Relaxed crystal structures

PrAsSe (P4/nmm), relaxed in r2SCAN:
{"group": "P4/nmm", "origin": 2, "cell": {"a": 4.029, "c": 9.123}, "sites": [["Pr", "2c", 0.25, 0.25, 0.2782], ["As", "2a", 0.75, 0.25, 0], ["Se", "2c", 0.25, 0.25, 0.6251]]}

RbCaS (P4/nmm), relaxed in r2SCAN:
{"group": "P4/nmm", "origin": 2, "cell": {"a": 5.306, "c": 11.608}, "sites": [["Rb", "2c", 0.25, 0.25, 0.3487], ["Ca", "2a", 0.75, 0.25, 0], ["S", "2c", 0.25, 0.25, 1.0604]]}

CaS (P4/nmm), no spin, relaxed in r2SCAN:
{"group": "P4/nmm", "origin": 2, "cell": {"a": 5.262, "c": 14.949}, "sites": [["Ca", "2a", 0.75, 0.25, 0], ["S", "2c", 0.25, 0.25, 0.9514]]}
